Relaxed crystal structures

Ta (P4132), relaxed in r2SCAN:
{"group": "P4_132", "cell": {"a": 7.192}, "sites": [["Ta", "8c", 0.0673, 0.0673, 0.0673], ["Ta", "12d", 0.125, 0.2035, 0.4535]]}

Ta (Cmmm), relaxed in r2SCAN:
{"group": "Cmmm", "cell": {"a": 5.329, "b": 19.669, "c": 5.29}, "sites": [["Ta", "2a", 0, 0, 0], ["Ta", "4f", 0.25, 0.25, 0.5], ["Ta", "4j", 0, 0.3722, 0.5], ["Ta", "4h", 0.2475, 0, 0.5], ["Ta", "4i", 0, 0.4317, 0], ["Ta", "4i", 0, 0.2878, 0], ["Ta", "8n", 0, 0.1345, 0.2467]]}

Ta (Pmma), relaxed in r2SCAN:
{"group": "Pmma", "cell": {"a": 10.851, "b": 4.694, "c": 2.851}, "sites": [["Ta", "2a", 0, 0, 0], ["Ta", "4j", 0.121, 0.5, 0.3172], ["Ta", "2e", 0.25, 0, 0.6983]]}

Ta (P2/m), no spin, relaxed in r2SCAN:
{"group": "P2/m", "cell": {"a": 10.91, "b": 4.649, "c": 2.87, "beta": 93.49}, "sites": [["Ta", "1a", 0, 0, 0], ["Ta", "1d", 0.5, 0, 0], ["Ta", "2n", 0.1198, 0.5, 0.3676], ["Ta", "2n", 0.3758, 0.5, 0.2711], ["Ta", "2m", 0.2501, 0, 0.7125]]}
